Relaxed crystal structures

K2Zn(NH2)4 (P21/c), relaxed in r2SCAN:
{"group": "P2_1/c", "cell": {"a": 7.396, "b": 6.827, "c": 13.194, "beta": 103.44}, "sites": [["K", "4e", 0.0916, 0.1388, 0.396], ["K", "4e", 0.4044, 0.6484, 0.0984], ["Zn", "4e", 0.1991, 0.2127, 0.153], ["N", "4e", 0.0634, 0.7238, 0.4393], ["N", "4e", 0.217, 0.0356, 0.7378], ["N", "4e", 0.2812, 0.5158, 0.7516], ["N", "4e", 0.3826, 0.2398, 0.0575], ["H", "4e", 0.0944, 0.5961, 0.4799], ["H", "4e", 0.1527, 0.7218, 0.3908], ["H", "4e", 0.2047, 0.6415, 0.7421], ["H", "4e", 0.1157, 0.0179, 0.7778], ["H", "4e", 0.4062, 0.5635, 0.7414], ["H", "4e", 0.3822, 0.1056, 0.0231], ["H", "4e", 0.335, 0.0158, 0.7946], ["H", "4e", 0.4883, 0.7461, 0.3935]]}

K3ZnH5 (I4/mcm), relaxed in r2SCAN:
{"group": "I4/mcm", "cell": {"a": 7.462, "c": 11.125}, "sites": [["K", "4a", 0, 0, 0.25], ["K", "8h", 0.179, 0.679, 0], ["Zn", "4b", 0, 0.5, 0.25], ["H", "4c", 0, 0, 0], ["H", "16l", 0.125, 0.625, 0.3379]]}

K2ZnO2 (Ibam), relaxed in r2SCAN:
{"group": "Ibam", "cell": {"a": 5.953, "b": 10.435, "c": 5.374}, "sites": [["K", "8j", 0.137, 0.3475, 0], ["Zn", "4a", 0, 0, 0.25], ["O", "8j", 0.1854, 0.0957, 0]]}

K2ZnGe2O6 (C2221), relaxed in r2SCAN:
{"group": "C222_1", "cell": {"a": 6.374, "b": 9.805, "c": 10.827}, "sites": [["K", "8c", 0.1114, 0.1737, 0.0764], ["Zn", "4b", 0, 0.799, 0.25], ["Ge", "8c", 0.1597, 0.4906, 0.8607], ["O", "4a", 0.5055, 0, 0], ["O", "4b", 0, 0.4263, 0.25], ["O", "8c", 0.1199, 0.0918, 0.6177], ["O", "8c", 0.2123, 0.3231, 0.8226]]}

K2ZnI4 (P21/m), relaxed in r2SCAN:
{"group": "P2_1/m", "cell": {"a": 7.863, "b": 8.173, "c": 9.633, "beta": 108.08}, "sites": [["K", "2e", 0.2195, 0.25, 0.0535], ["K", "2e", 0.2566, 0.25, 0.5657], ["Zn", "2e", 0.7776, 0.25, 0.1989], ["I", "2e", 0.5835, 0.25, 0.3754], ["I", "2e", 0.5943, 0.25, 0.9218], ["I", "4f", 0.0028, 0.0011, 0.7422]]}

KCdZn2(BO3)2F (P-31c), relaxed in r2SCAN:
{"group": "P-31c", "cell": {"a": 5.025, "c": 15.098}, "sites": [["K", "2a", 0, 0, 0.25], ["Cd", "2b", 0, 0, 0], ["Zn", "4f", "1/3", "2/3", 0.1166], ["B", "4f", "1/3", "2/3", 0.5954], ["O", "12i", 0.0671, 0.3855, 0.5957], ["F", "2c", "1/3", "2/3", 0.25]]}

KLiZnO2 (C2/m), relaxed in r2SCAN:
{"group": "C2/m", "cell": {"a": 10.757, "b": 3.331, "c": 8.195, "beta": 120.06}, "sites": [["K", "4i", 0.163, 0, 0.1303], ["Li", "4i", 0.3411, 0, 0.555], ["Zn", "4i", 0.0441, 0, 0.6827], ["O", "4i", 0.1617, 0, 0.5615], ["O", "4i", 0.4626, 0, 0.1946]]}

K2ZnSe2 (Ibam), relaxed in r2SCAN:
{"group": "Ibam", "cell": {"a": 6.911, "b": 13.195, "c": 6.451}, "sites": [["K", "8j", 0.1747, 0.3562, 0], ["Zn", "4a", 0, 0, 0.25], ["Se", "8j", 0.191, 0.1042, 0]]}

KLiZnS2 (I-4m2), relaxed in r2SCAN:
{"group": "I-4m2", "cell": {"a": 3.938, "c": 13.22}, "sites": [["K", "2a", 0, 0, 0], ["Li", "2c", 0, 0.5, 0.25], ["Zn", "2d", 0, 0.5, 0.75], ["S", "4e", 0, 0, 0.3516]]}

K2Zn3S4 (Ibam), relaxed in r2SCAN:
{"group": "Ibam", "cell": {"a": 5.691, "b": 10.889, "c": 13.226}, "sites": [["K", "8j", 0.2356, 0.3777, 0], ["Zn", "4a", 0, 0, 0.25], ["Zn", "8g", 0, 0.2763, 0.25], ["S", "16k", 0.2235, 0.1319, 0.1472]]}
